Relaxed point defects in MgGa2Se4 (I-4)

Each is one defect in a periodic cell, named by the atoms that it adds and removes. Nearby atoms may have rearranged, and its site needn't be the most stable one. Unless it was free, the lattice is the bulk crystal's, which may come from another functional.

Se in place of one Mg atom (Ga16Mg7Se33, charge -2), loosely relaxed in r2SCAN:
56
Lattice="-11.5188 0 0 0 -11.5188 0 -5.7594 -5.7594 10.8026" pbc="T T T"
Mg -11.486 -5.745 0.011
Ga -8.691 -8.685 0.055
Mg -5.856 -5.681 0.084
Ga -2.937 -2.994 0.251
Se -10.147 -10.038 1.327
Se -4.115 -9.907 1.267
Se -7.328 -7.237 1.475
Se -1.567 -7.06 1.546
Se -9.911 -4.308 1.467
Se -7.253 -1.482 1.496
Se -4.296 -4.415 1.667
Se -1.59 -1.635 1.656
Ga -11.513 -8.605 2.609
Ga -5.677 -8.614 2.584
Ga -11.488 -2.971 2.744
Ga -5.796 -2.886 2.792
Se -7.062 -10.193 3.798
Se -12.904 -10.15 3.901
Se -10.143 -7.084 3.944
Se -4.358 -12.881 4.017
Se -4.36 -7.131 3.983
Se -10.083 -12.99 4.063
Se -7.182 -4.382 4.109
Se -12.801 -4.455 4.153
Mg -8.587 -8.669 5.2
Ga -11.502 -11.51 5.334
Ga -5.704 -11.414 5.376
Mg -14.337 -8.632 5.41
Ga -5.772 -5.822 5.465
Mg -14.381 -2.911 5.46
Ga -11.438 -5.844 5.575
Mg -8.646 -14.468 5.696
Se -10.189 -10.007 6.714
Se -12.85 -12.867 6.829
Se -7.159 -12.687 6.821
Se -7.06 -7.371 6.788
Se -4.385 -10.052 6.872
Se -4.389 -4.439 6.888
Se -12.859 -7.214 6.951
Se -10.033 -4.6 7.113
Ga -14.353 -11.466 8.113
Ga -8.713 -11.323 8.094
Ga -14.422 -5.842 8.235
Ga -8.587 -6.205 8.312
Se -7.099 -14.866 8.998
Se -15.727 -12.991 9.343
Se -10.152 -12.811 9.315
Se -13.004 -15.747 9.388
Se -12.978 -9.938 9.361
Se -7.293 -9.944 9.459
Se -10.187 -7.632 9.482
Se -15.806 -7.23 9.528
Se -7.223 -5.453 10.096
Ga -8.585 -14.07 10.675
Ga -14.397 -8.589 10.801
Mg -11.454 -5.783 10.791

Se in place of one Mg atom (Ga16Mg7Se33, charge -4), loosely relaxed in r2SCAN:
56
Lattice="-11.5188 0 0 0 -11.5188 0 -5.7594 -5.7594 10.8026" pbc="T T T"
Ga -8.726 -2.915 0.01
Ga -2.855 -2.929 -0.001
Mg -5.772 -0.145 0.036
Se -10.963 -8.897 0.116
Ga -8.692 -9.188 0.673
Se -4.202 -10.072 1.316
Se -1.474 -1.533 1.299
Se -1.922 -7.173 1.389
Se -10.067 -4.441 1.364
Se -4.3 -4.307 1.433
Se -7.238 -7.352 1.495
Se -7.321 -1.555 1.544
Ga -11.509 -8.832 2.45
Ga -11.665 -3.036 2.561
Se -9.461 -10.224 2.718
Ga -5.555 -8.621 2.676
Ga -5.761 -2.917 2.757
Se -12.978 -10.245 3.821
Se -10.207 -13.188 3.947
Se -10.418 -7.065 3.853
Se -4.301 -6.98 3.939
Se -13.132 -4.419 3.947
Se -4.272 -12.978 4.031
Se -7.144 -4.428 4.049
Se -6.715 -10.174 4.067
Mg -8.759 -8.781 4.852
Ga -11.482 -11.562 5.202
Mg -14.281 -8.563 5.243
Ga -11.693 -5.733 5.34
Ga -5.477 -11.523 5.548
Ga -5.797 -5.86 5.493
Mg -8.656 -2.958 5.526
Mg -14.402 -14.432 5.602
Se -10.12 -10.131 6.622
Se -7.347 -7.286 6.658
Se -7.075 -12.88 6.822
Se -12.805 -12.78 6.758
Se -4.283 -9.865 6.79
Se -10.339 -4.414 6.823
Se -12.921 -7.14 6.882
Se -4.456 -4.455 6.966
Ga -8.669 -11.489 8.021
Ga -14.208 -11.203 7.993
Ga -8.8 -5.859 8.025
Ga -14.496 -5.88 8.295
Se -15.488 -12.762 9.018
Se -7.445 -15.839 9.147
Se -10.16 -13.018 9.178
Se -10.111 -7.436 9.33
Se -7.258 -10.107 9.367
Se -12.841 -9.799 9.403
Se -13.126 -15.853 9.595
Se -15.908 -7.25 9.576
Ga -8.695 -14.394 10.596
Mg -5.723 -11.965 10.678
Mg -11.585 -11.575 10.764

Se in place of one Mg atom (Ga16Mg7Se33, charge +1, atomic moments summing to 0.6 μB), relaxed in r2SCAN:
56
Lattice="-11.5188 0 0 0 -11.5188 0 -5.7594 -5.7594 10.8026" pbc="T T T"
Ga -8.591 -2.95 0.058
Se -11.173 -0.298 0.308
Se -4.225 -10.04 1.441
Se -1.548 -7.246 1.43
Se -7.273 -7.197 1.456
Se -10.02 -4.289 1.461
Se -4.228 -4.283 1.464
Se -1.645 -1.553 1.477
Se -7.309 -1.477 1.462
Se -9.814 -9.905 1.551
Ga -11.562 -8.613 2.712
Ga -5.745 -8.627 2.686
Ga -11.551 -2.918 2.744
Ga -5.762 -2.872 2.709
Se -10.162 -12.865 3.932
Se -4.354 -12.847 3.933
Se -12.936 -10.183 3.915
Se -7.143 -10.155 3.941
Se -4.366 -7.08 3.933
Se -7.168 -4.4 3.937
Se -10.155 -7.114 3.972
Se -12.949 -4.442 3.975
Mg -8.65 -14.385 5.39
Mg -2.896 -14.386 5.408
Ga -11.535 -11.505 5.389
Ga -5.753 -11.497 5.394
Mg -8.633 -8.638 5.407
Mg -2.886 -8.631 5.37
Ga -11.532 -5.759 5.434
Ga -5.778 -5.756 5.381
Se -12.858 -12.912 6.846
Se -7.1 -12.91 6.842
Se -10.19 -10.118 6.839
Se -4.47 -4.33 6.85
Se -4.407 -10.098 6.855
Se -12.895 -7.164 6.883
Se -7.088 -7.157 6.854
Se -10.17 -4.355 6.857
Ga -14.4 -5.672 8.032
Ga -14.392 -11.512 8.076
Ga -8.654 -11.52 8.07
Ga -8.62 -5.751 8.09
Se -13.017 -15.732 9.345
Se -7.228 -15.709 9.328
Se -10.039 -13.058 9.317
Se -15.806 -13.031 9.316
Se -12.998 -9.979 9.336
Se -7.264 -9.981 9.323
Se -15.772 -7.341 9.33
Se -10.053 -7.271 9.317
Ga -8.719 -8.684 10.733
Ga -8.658 -14.401 10.785
Ga -14.353 -14.293 10.753
Mg -11.494 -11.517 10.785
Mg -5.783 -11.519 10.783
Mg -11.527 -5.76 10.8

Se in place of one Mg atom (Ga16Mg7Se33, charge -1, atomic moments summing to 0.7 μB), loosely relaxed in r2SCAN:
56
Lattice="-11.5188 0 0 0 -11.5188 0 -5.7594 -5.7594 10.8026" pbc="T T T"
Mg -11.496 -5.738 0.035
Ga -8.675 -2.823 0.035
Ga -8.698 -8.669 0.078
Mg -5.844 -5.68 0.066
Ga -2.93 -2.989 0.215
Se -4.126 -9.955 1.307
Se -10.121 -10.03 1.377
Se -7.297 -7.245 1.475
Se -9.947 -4.278 1.497
Se -7.27 -1.467 1.478
Se -1.56 -7.061 1.586
Se -4.292 -4.382 1.638
Se -1.611 -1.596 1.622
Ga -5.681 -8.626 2.619
Ga -11.51 -8.607 2.654
Ga -11.511 -2.923 2.768
Ga -5.8 -2.875 2.783
Se -7.072 -10.208 3.803
Se -12.913 -10.149 3.93
Se -4.351 -12.874 3.999
Se -10.142 -7.071 3.958
Se -4.336 -7.124 3.957
Se -10.098 -12.944 4.062
Se -7.2 -4.394 4.052
Se -12.821 -4.423 4.162
Mg -8.621 -8.7 5.194
Ga -11.519 -11.501 5.374
Ga -5.711 -11.434 5.374
Mg -14.347 -8.627 5.428
Ga -5.77 -5.813 5.403
Mg -14.401 -14.408 5.482
Mg -8.655 -14.458 5.625
Ga -11.428 -5.806 5.579
Se -7.012 -7.411 6.721
Se -7.156 -12.729 6.825
Se -10.187 -10.024 6.761
Se -12.856 -12.87 6.869
Se -4.399 -10.073 6.871
Se -4.445 -4.42 6.876
Se -12.876 -7.167 6.952
Se -9.973 -4.596 7.11
Ga -14.378 -11.473 8.127
Ga -8.694 -11.355 8.107
Ga -8.477 -6.221 8.233
Ga -14.461 -5.801 8.202
Se -7.201 -14.94 9.054
Se -10.121 -12.863 9.339
Se -13.051 -15.744 9.382
Se -15.753 -12.998 9.373
Se -13.017 -9.925 9.381
Se -7.274 -9.945 9.447
Se -15.856 -7.335 9.383
Se -10.107 -7.523 9.47
Se -6.896 -5.554 10.009
Ga -8.623 -14.082 10.8
Mg -11.489 -5.757 10.77

Se in place of one Mg atom (Ga16Mg7Se33, charge -3, atomic moments summing to 0.7 μB), loosely relaxed in r2SCAN:
56
Lattice="-11.5188 0 0 0 -11.5188 0 -5.7594 -5.7594 10.8026" pbc="T T T"
Mg -5.733 -5.777 0.018
Ga -2.878 -2.846 0.021
Mg -5.776 -0.037 0.014
Se -11.102 -10.051 0.254
Ga -8.857 -8.93 0.297
Se -4.17 -10.028 1.334
Se -1.477 -1.452 1.279
Se -7.194 -7.295 1.428
Se -1.68 -7.232 1.354
Se -10.013 -4.292 1.438
Se -4.237 -4.284 1.453
Se -7.29 -1.521 1.497
Ga -11.544 -8.863 2.391
Se -9.277 -9.97 2.529
Ga -5.612 -8.608 2.648
Ga -11.646 -2.883 2.582
Ga -5.757 -2.912 2.728
Se -10.402 -7.057 3.822
Se -12.976 -10.224 3.889
Se -13.074 -4.383 3.877
Se -10.203 -13.012 3.964
Se -4.273 -12.959 3.973
Se -4.285 -7.077 3.988
Se -7.152 -4.423 4
Se -6.771 -10.162 4.089
Mg -8.748 -8.683 4.927
Ga -11.553 -11.546 5.315
Ga -11.672 -5.726 5.293
Mg -14.345 -8.669 5.416
Ga -5.785 -5.833 5.437
Ga -5.53 -11.582 5.502
Mg -14.403 -2.948 5.502
Mg -8.673 -2.929 5.469
Se -10.13 -10.114 6.657
Se -7.312 -7.231 6.675
Se -7.082 -12.901 6.83
Se -12.893 -7.13 6.848
Se -10.33 -4.396 6.786
Se -12.872 -12.889 6.859
Se -4.437 -4.455 6.912
Se -4.299 -10.133 6.956
Ga -8.648 -11.47 8.017
Ga -8.802 -5.826 8.013
Ga -14.306 -11.498 8.243
Ga -14.466 -5.886 8.229
Se -7.423 -15.737 9.07
Se -10.108 -12.982 9.218
Se -7.285 -9.986 9.324
Se -10.128 -7.373 9.337
Se -12.893 -9.94 9.404
Se -15.861 -7.369 9.4
Se -13.127 -15.808 9.484
Se -15.673 -13.013 9.464
Ga -8.664 -14.377 10.594
Mg -5.797 -11.55 10.78
Ga -14.44 -8.631 10.776

Se in place of one Ga atom (Ga15Mg8Se33, charge +3), relaxed in r2SCAN:
56
Lattice="-11.5188 0 0 0 -11.5188 0 -5.7594 -5.7594 10.8026" pbc="T T T"
Ga -2.853 -8.658 0.008
Ga -8.794 -8.481 0.107
Mg -5.732 -5.733 0.065
Mg -11.637 -5.635 0.234
Se -7.254 -1.413 1.347
Se -4.196 -10.075 1.437
Se -1.57 -1.378 1.395
Se -9.916 -10.105 1.456
Se -7.285 -7.235 1.478
Se -4.175 -4.239 1.455
Se -9.945 -4.137 1.498
Se -1.586 -7.306 1.579
Ga -11.393 -8.609 2.625
Ga -11.585 -2.782 2.616
Ga -5.763 -8.691 2.681
Ga -5.719 -2.825 2.66
Se -7.178 -4.375 3.825
Se -10.031 -12.723 3.863
Se -12.791 -10.221 3.938
Se -7.135 -10.217 3.949
Se -4.372 -7.151 3.924
Se -10.098 -7.078 3.927
Se -12.887 -4.311 3.93
Se -4.326 -12.849 3.956
Mg -8.555 -8.592 5.327
Ga -5.83 -5.775 5.276
Ga -11.502 -5.706 5.346
Se -11.44 -11.543 5.429
Ga -5.741 -11.545 5.405
Mg -2.97 -2.956 5.431
Mg -8.574 -2.915 5.412
Mg -14.414 -8.633 5.463
Se -4.254 -10.311 6.848
Se -7.068 -7.165 6.814
Se -12.861 -7.081 6.823
Se -10.167 -4.348 6.829
Se -4.598 -4.344 6.78
Se -7.097 -12.921 6.86
Se -10.161 -10.074 6.883
Se -13.002 -13.611 7.532
Ga -14.542 -5.731 7.882
Ga -8.604 -5.76 8.028
Ga -8.541 -11.562 8.202
Ga -14.518 -11.727 8.35
Se -13.237 -15.447 9.13
Se -10.015 -7.367 9.2
Se -7.262 -15.724 9.306
Se -13.046 -10.095 9.345
Se -15.759 -7.244 9.29
Se -10.002 -13.021 9.406
Se -7.195 -9.933 9.351
Se -16.086 -13.031 9.557
Ga -14.362 -8.599 10.729
Mg -11.358 -5.801 10.71
Mg -5.752 -5.723 10.72
Ga -8.637 -8.614 10.774

Se in place of one Ga atom (Ga15Mg8Se33, charge +1), relaxed in r2SCAN:
56
Lattice="-11.5188 0 0 0 -11.5188 0 -5.7594 -5.7594 10.8026" pbc="T T T"
Mg -5.758 -11.518 0.009
Mg -11.525 -5.772 0.013
Mg -5.76 -5.755 0.025
Ga -8.646 -2.874 0.002
Se -9.98 -10.046 1.435
Se -1.531 -1.478 1.439
Se -4.206 -10.033 1.466
Se -7.299 -7.251 1.455
Se -1.564 -7.241 1.456
Se -9.954 -4.317 1.451
Se -4.211 -4.268 1.457
Se -7.3 -1.486 1.465
Ga -11.494 -8.613 2.637
Ga -11.532 -2.927 2.619
Ga -5.763 -8.639 2.703
Ga -5.752 -2.881 2.703
Se -10.035 -12.897 3.787
Se -12.996 -10.166 3.83
Se -10.135 -7.121 3.949
Se -4.374 -7.097 3.942
Se -12.91 -4.398 3.939
Se -7.146 -4.42 3.943
Se -4.371 -12.852 3.954
Se -7.164 -10.171 3.951
Se -11.518 -11.524 5.403
Ga -5.769 -11.512 5.403
Mg -8.604 -8.608 5.405
Mg -2.905 -8.608 5.414
Ga -11.522 -5.754 5.388
Ga -5.759 -5.758 5.408
Mg -8.616 -2.902 5.4
Mg -2.921 -2.909 5.381
Se -4.413 -10.122 6.85
Se -12.849 -7.16 6.845
Se -10.182 -4.359 6.837
Se -7.126 -12.895 6.852
Se -7.087 -7.149 6.872
Se -4.418 -4.369 6.864
Se -12.921 -13.007 6.979
Se -10.144 -9.975 7.013
Ga -14.395 -5.769 8.094
Ga -8.643 -5.752 8.088
Ga -14.45 -11.493 8.162
Ga -8.601 -11.496 8.153
Se -13.005 -15.744 9.341
Se -7.261 -15.733 9.339
Se -10.034 -13.025 9.349
Se -15.79 -7.302 9.34
Se -10.041 -7.298 9.334
Se -15.815 -13.074 9.353
Se -13.012 -9.984 9.364
Se -7.207 -9.957 9.374
Ga -14.389 -14.399 10.799
Ga -8.651 -14.395 10.789
Ga -8.643 -8.63 10.8
Mg -5.763 -5.758 10.769

Se in place of one Ga atom (Ga15Mg8Se33, charge +2, atomic moments summing to 0.7 μB), relaxed in r2SCAN:
56
Lattice="-11.5188 0 0 0 -11.5188 0 -5.7594 -5.7594 10.8026" pbc="T T T"
Ga -2.892 -8.667 0
Ga -8.653 -8.626 0.004
Mg -11.534 -5.752 0.085
Mg -5.76 -5.748 0.075
Se -9.952 -10.09 1.426
Se -7.303 -1.448 1.441
Se -1.562 -1.418 1.417
Se -4.216 -10.082 1.451
Se -7.309 -7.265 1.466
Se -1.56 -7.291 1.495
Se -9.961 -4.238 1.487
Se -4.206 -4.24 1.47
Ga -11.429 -8.627 2.621
Ga -11.59 -2.871 2.606
Ga -5.773 -8.674 2.691
Ga -5.749 -2.841 2.7
Se -10.079 -12.812 3.849
Se -12.915 -10.204 3.872
Se -10.121 -7.11 3.94
Se -4.376 -7.121 3.91
Se -12.913 -4.37 3.936
Se -7.155 -4.4 3.905
Se -4.363 -12.836 3.971
Se -7.163 -10.191 3.965
Se -11.506 -11.526 5.432
Ga -5.768 -11.518 5.423
Mg -8.587 -8.597 5.386
Mg -2.915 -8.608 5.42
Ga -5.766 -5.759 5.355
Ga -11.522 -5.743 5.371
Mg -8.595 -2.91 5.418
Mg -2.932 -2.906 5.404
Se -7.066 -7.154 6.845
Se -12.854 -7.147 6.826
Se -10.175 -4.363 6.829
Se -4.463 -4.363 6.838
Se -7.132 -12.897 6.871
Se -4.37 -10.164 6.858
Se -10.18 -9.993 7.005
Se -12.873 -13.115 7.086
Ga -14.421 -5.749 8.033
Ga -8.623 -5.765 8.052
Ga -14.44 -11.544 8.202
Ga -8.593 -11.523 8.198
Se -13.035 -15.68 9.271
Se -7.272 -15.731 9.318
Se -10.028 -7.352 9.262
Se -15.777 -7.288 9.311
Se -15.859 -13.064 9.399
Se -10.037 -13.024 9.394
Se -13.014 -10.008 9.385
Se -7.202 -9.96 9.383
Mg -11.515 -5.763 10.723
Mg -5.76 -5.75 10.726
Ga -14.401 -8.611 10.788
Ga -8.64 -8.629 10.797

Mg in place of one Se atom (Ga16Mg9Se31, charge +2), loosely relaxed in r2SCAN:
56
Lattice="-11.5188 0 0 0 -11.5188 0 -5.7594 -5.7594 10.8026" pbc="T T T"
Ga -3.026 -2.883 0.018
Ga -2.821 -8.608 0.068
Ga -9.033 -8.62 0.44
Se -7.226 -1.522 1.344
Se -1.577 -1.433 1.344
Se -9.964 -4.27 1.441
Se -4.203 -9.982 1.526
Se -1.386 -7.288 1.488
Se -7.344 -7.187 1.531
Se -4.302 -4.314 1.452
Mg -8.738 -11.264 2.441
Ga -11.092 -8.621 2.45
Ga -11.57 -2.871 2.547
Ga -5.732 -8.512 2.677
Ga -5.756 -2.928 2.778
Se -12.659 -10.063 3.785
Se -12.934 -4.359 3.847
Se -10.163 -12.851 3.922
Se -4.377 -12.836 3.898
Se -4.356 -7.064 4.013
Se -10.013 -7.003 3.961
Se -7.182 -4.399 4.006
Se -7.144 -10.032 4.053
Mg -14.272 -8.638 5.321
Ga -11.55 -5.714 5.316
Mg -14.377 -14.368 5.365
Ga -5.722 -11.571 5.435
Ga -11.561 -11.422 5.41
Mg -8.64 -14.379 5.456
Ga -5.722 -5.69 5.462
Mg -8.69 -8.509 5.553
Se -12.836 -12.918 6.832
Se -4.332 -10.157 6.788
Se -12.839 -7.072 6.829
Se -10.344 -4.237 6.83
Se -7.104 -12.896 6.877
Se -10.179 -10.108 6.88
Se -4.393 -4.276 6.886
Se -7.126 -7.014 6.984
Ga -14.41 -11.594 8.137
Ga -8.648 -11.5 8.122
Ga -14.375 -5.685 8.109
Ga -8.801 -5.587 8.059
Se -15.689 -7.394 9.206
Se -7.286 -15.691 9.309
Se -12.994 -10.023 9.312
Se -10.099 -7.225 9.316
Se -15.861 -13.063 9.443
Se -9.987 -13.059 9.392
Se -7.312 -9.911 9.368
Se -13.307 -15.733 9.713
Mg -6.379 -6.479 9.892
Ga -14.415 -8.719 10.727
Mg -11.456 -17.144 10.775
Mg -11.577 -11.585 10.775
Mg -5.811 -11.457 10.777

Mg in place of one Se atom (Ga16Mg9Se31, charge +4), loosely relaxed in r2SCAN:
56
Lattice="-11.5188 0 0 0 -11.5188 0 -5.7594 -5.7594 10.8026" pbc="T T T"
Ga -2.956 -2.905 0.023
Se -7.138 -1.599 1.309
Se -7.344 -7.174 1.444
Se -1.569 -7.168 1.375
Se -1.573 -1.428 1.381
Se -4.19 -10.008 1.52
Se -9.94 -4.266 1.472
Se -4.205 -4.314 1.513
Ga -11.608 -2.909 2.55
Ga -5.706 -8.527 2.624
Ga -5.696 -2.96 2.813
Mg -8.423 -11.744 2.915
Ga -11.954 -8.271 3.086
Se -4.382 -12.799 3.922
Se -12.983 -10.192 3.927
Se -10.135 -7.047 3.917
Se -12.965 -4.383 3.874
Se -4.387 -7.046 3.966
Se -7.194 -4.426 3.973
Se -10.262 -12.943 4.058
Se -7.121 -9.971 4.082
Mg -2.886 -14.359 5.368
Mg -2.974 -8.617 5.445
Ga -11.57 -5.657 5.366
Ga -5.764 -5.714 5.446
Ga -5.726 -11.55 5.473
Ga -11.571 -11.398 5.5
Mg -8.622 -2.941 5.505
Mg -8.732 -8.502 5.559
Se -12.887 -12.881 6.843
Se -12.829 -7.149 6.781
Se -7.121 -12.898 6.864
Se -10.198 -10.072 6.913
Se -4.499 -10.071 6.895
Se -10.305 -4.278 6.861
Se -4.415 -4.303 6.86
Se -7.119 -7.063 6.959
Ga -14.423 -11.462 8.034
Ga -14.367 -5.732 7.967
Ga -8.641 -11.493 8.124
Ga -8.768 -5.653 8.067
Se -12.927 -15.825 9.33
Se -7.305 -15.666 9.289
Se -15.795 -13.077 9.268
Se -10.06 -13.033 9.334
Se -13 -9.986 9.3
Se -15.659 -7.295 9.264
Se -10.053 -7.298 9.312
Se -7.263 -9.962 9.385
Mg -6.33 -6.382 9.996
Ga -13.967 -14.043 10.37
Ga -14.43 -8.717 10.722
Mg -11.365 -17.24 10.797
Ga -8.692 -14.388 10.787
Mg -17.214 -11.488 10.777
Mg -11.483 -11.448 10.783

Mg in place of one Se atom (Ga16Mg9Se31, charge +3, atomic moments summing to 0.4 μB), relaxed in r2SCAN:
56
Lattice="-11.5188 0 0 0 -11.5188 0 -5.7594 -5.7594 10.8026" pbc="T T T"
Mg -5.644 -11.475 0.001
Ga -2.883 -8.636 0.037
Mg -11.494 -5.74 0.006
Ga -2.982 -2.892 0.024
Se -1.562 -1.422 1.346
Se -1.439 -7.298 1.449
Se -7.241 -1.5 1.368
Se -4.209 -10.006 1.533
Se -7.341 -7.172 1.507
Se -9.945 -4.255 1.457
Se -4.286 -4.264 1.493
Mg -8.778 -11.31 2.552
Ga -11.585 -2.878 2.554
Ga -5.725 -8.537 2.676
Ga -11.519 -8.607 2.827
Ga -5.76 -2.891 2.812
Se -12.955 -4.379 3.838
Se -4.383 -12.798 3.93
Se -12.918 -10.196 3.939
Se -10.068 -7.066 3.949
Se -10.211 -12.876 3.982
Se -4.377 -7.048 3.986
Se -7.194 -4.403 3.996
Se -7.15 -10.018 4.068
Ga -11.559 -5.7 5.31
Mg -2.863 -14.359 5.352
Mg -2.895 -8.618 5.412
Mg -8.631 -14.389 5.465
Ga -5.749 -11.557 5.468
Ga -11.566 -11.442 5.485
Ga -5.742 -5.693 5.454
Mg -8.694 -8.524 5.579
Se -12.818 -7.124 6.788
Se -10.325 -4.261 6.811
Se -12.866 -12.914 6.866
Se -7.109 -12.909 6.897
Se -10.188 -10.104 6.912
Se -4.445 -10.103 6.868
Se -4.387 -4.287 6.866
Se -7.121 -7.027 6.983
Ga -14.332 -5.704 7.999
Ga -14.419 -11.516 8.081
Ga -8.642 -11.507 8.141
Ga -8.804 -5.613 8.061
Se -7.311 -15.682 9.292
Se -15.824 -13.081 9.335
Se -12.994 -9.998 9.312
Se -15.636 -7.279 9.272
Se -10.077 -7.28 9.306
Se -12.954 -15.753 9.378
Se -10.026 -13.048 9.387
Se -7.277 -9.958 9.403
Mg -6.374 -6.454 9.894
Ga -14.205 -14.216 10.65
Ga -14.407 -8.699 10.736
Mg -11.521 -11.498 10.79

Mg in place of one Se atom (Ga16Mg9Se31, charge +1, atomic moments summing to 0.6 μB), relaxed in r2SCAN:
56
Lattice="-11.5188 0 0 0 -11.5188 0 -5.7594 -5.7594 10.8026" pbc="T T T"
Mg -5.794 -5.787 0.01
Ga -2.83 -8.632 0.107
Mg -11.508 -5.829 0.061
Ga -8.699 -8.885 0.223
Se -1.543 -1.397 1.289
Se -9.966 -4.231 1.444
Se -7.325 -1.386 1.4
Se -4.227 -10.018 1.529
Se -1.337 -7.431 1.542
Se -7.31 -7.225 1.479
Se -4.329 -4.214 1.462
Mg -9.062 -10.862 2.304
Ga -11.557 -2.814 2.556
Ga -11.216 -8.938 2.665
Ga -5.733 -8.52 2.687
Ga -5.803 -2.81 2.76
Se -12.938 -4.323 3.825
Se -10.191 -12.763 3.905
Se -4.394 -12.791 3.941
Se -10.07 -7.089 3.938
Se -12.946 -10.185 3.997
Se -7.165 -10.024 4.049
Se -4.351 -7.071 4.026
Se -7.173 -4.372 3.973
Ga -11.529 -5.718 5.247
Mg -14.378 -14.342 5.369
Mg -8.657 -14.329 5.374
Ga -5.72 -5.676 5.44
Ga -11.624 -11.461 5.481
Ga -5.768 -11.531 5.467
Mg -14.393 -8.651 5.457
Mg -8.701 -8.519 5.549
Se -10.311 -4.23 6.749
Se -12.8 -7.099 6.758
Se -12.848 -12.958 6.915
Se -7.118 -12.925 6.874
Se -4.424 -10.158 6.921
Se -10.18 -10.127 6.899
Se -4.372 -4.286 6.869
Se -7.127 -7.006 6.975
Ga -14.25 -5.656 8.019
Ga -8.815 -5.573 8.033
Ga -8.644 -11.523 8.136
Ga -14.43 -11.609 8.186
Se -15.591 -7.264 9.244
Se -12.933 -15.668 9.323
Se -7.316 -15.684 9.292
Se -12.999 -10.005 9.337
Se -10.081 -7.247 9.288
Se -9.98 -13.047 9.439
Se -7.278 -10 9.439
Se -15.769 -13.142 9.488
Mg -6.349 -6.459 9.82
Mg -11.468 -17.184 10.755
Ga -14.383 -8.664 10.765
Ga -8.747 -8.631 10.801

Ga in place of one Se atom (Ga17Mg8Se31, charge +1), relaxed in r2SCAN:
56
Lattice="-11.5188 0 0 0 -11.5188 0 -5.7594 -5.7594 10.8026" pbc="T T T"
Ga -8.437 -8.857 0.063
Ga -2.828 -8.654 0.135
Mg -11.463 -5.876 0.092
Se -1.566 -1.412 1.305
Se -7.268 -7.17 1.426
Se -4.267 -4.28 1.434
Se -9.971 -4.234 1.447
Se -7.311 -1.47 1.395
Se -4.256 -10.024 1.529
Se -1.339 -7.444 1.579
Ga -9.387 -9.95 2.118
Ga -11.525 -2.774 2.571
Ga -5.752 -8.509 2.683
Ga -5.801 -2.884 2.665
Ga -11.429 -8.857 3.012
Se -10.17 -12.688 3.829
Se -12.924 -4.291 3.832
Se -4.436 -12.827 3.887
Se -7.307 -9.981 3.931
Se -7.173 -4.415 3.933
Se -4.362 -7.085 4.035
Se -10.124 -7.046 4.042
Se -13.05 -10.227 4.122
Mg -8.675 -14.309 5.253
Mg -2.896 -14.343 5.346
Ga -11.559 -5.624 5.328
Ga -5.835 -11.561 5.372
Ga -5.745 -5.683 5.43
Ga -11.581 -11.533 5.484
Mg -14.464 -8.634 5.544
Mg -8.719 -8.522 5.598
Se -7.141 -12.952 6.806
Se -12.809 -7.087 6.774
Se -10.236 -4.188 6.762
Se -12.865 -12.996 6.903
Se -10.189 -10.16 6.926
Se -4.506 -10.216 6.885
Se -4.39 -4.292 6.857
Se -7.114 -7.019 6.973
Ga -14.29 -5.674 8.022
Ga -8.766 -5.572 8.043
Ga -14.461 -11.641 8.14
Ga -8.626 -11.558 8.127
Se -12.828 -15.738 9.244
Se -15.606 -7.316 9.213
Se -7.281 -15.67 9.319
Se -13.031 -10.026 9.27
Se -10.035 -7.264 9.28
Se -9.958 -13.08 9.437
Se -7.237 -10.063 9.433
Se -15.738 -13.204 9.484
Mg -6.284 -6.397 9.928
Mg -11.514 -11.51 10.731
Ga -14.361 -8.684 10.761
Ga -8.7 -8.671 10.778
Mg -11.471 -5.762 10.787

Ga in place of one Se atom (Ga17Mg8Se31, charge +3), relaxed in r2SCAN:
56
Lattice="-11.5188 0 0 0 -11.5188 0 -5.7594 -5.7594 10.8026" pbc="T T T"
Mg -5.666 -11.533 0.031
Ga -2.94 -8.656 0.028
Mg -5.748 -5.709 0.033
Ga -2.956 -2.893 0.031
Se -1.515 -7.227 1.398
Se -7.286 -1.476 1.417
Se -1.555 -1.434 1.395
Se -4.212 -10.043 1.533
Se -7.345 -7.229 1.477
Se -9.938 -4.252 1.458
Se -4.267 -4.247 1.519
Ga -9.079 -11.021 2.157
Ga -11.53 -2.851 2.601
Ga -5.758 -8.621 2.702
Ga -5.785 -2.874 2.79
Ga -11.855 -8.358 3.067
Se -4.404 -12.808 3.946
Se -12.953 -10.217 3.95
Se -10.092 -7.083 3.94
Se -12.923 -4.36 3.858
Se -10.139 -12.831 3.955
Se -7.202 -10.105 4.016
Se -4.413 -7.085 3.966
Se -7.204 -4.414 3.969
Mg -2.878 -14.364 5.348
Ga -11.541 -5.662 5.34
Mg -8.61 -14.372 5.44
Mg -2.957 -8.631 5.434
Ga -5.775 -5.715 5.429
Ga -5.787 -11.552 5.456
Ga -11.505 -11.466 5.47
Mg -8.669 -8.585 5.548
Se -12.865 -12.901 6.834
Se -12.822 -7.137 6.756
Se -10.264 -4.269 6.817
Se -4.405 -4.311 6.838
Se -7.105 -12.917 6.92
Se -10.194 -10.098 6.927
Se -4.485 -10.095 6.879
Se -7.117 -7.07 6.952
Ga -14.397 -11.469 8.038
Ga -14.358 -5.731 7.964
Ga -8.767 -5.662 8.064
Ga -8.654 -11.52 8.154
Se -12.891 -15.818 9.294
Se -7.316 -15.674 9.301
Se -15.769 -13.083 9.29
Se -12.982 -9.988 9.328
Se -15.647 -7.307 9.253
Se -10.063 -7.296 9.318
Se -10.066 -13.042 9.395
Se -7.276 -9.982 9.411
Mg -6.262 -6.325 10.068
Ga -14.005 -14.134 10.442
Mg -17.205 -11.494 10.793
Ga -14.382 -8.672 10.763
